Relaxed crystal structures

Zr5Co2 (C2/c), relaxed in revTPSS:
{"group": "C2/c", "cell": {"a": 15.024, "b": 5.783, "c": 6.245, "beta": 95.73}, "sites": [["Zr", "4e", 0, 0.0741, 0.25], ["Zr", "8f", 0.0944, 0.3937, 0.9242], ["Zr", "8f", 0.2179, 0.0734, 0.3085], ["Co", "8f", 0.1093, 0.1942, 0.573]]}
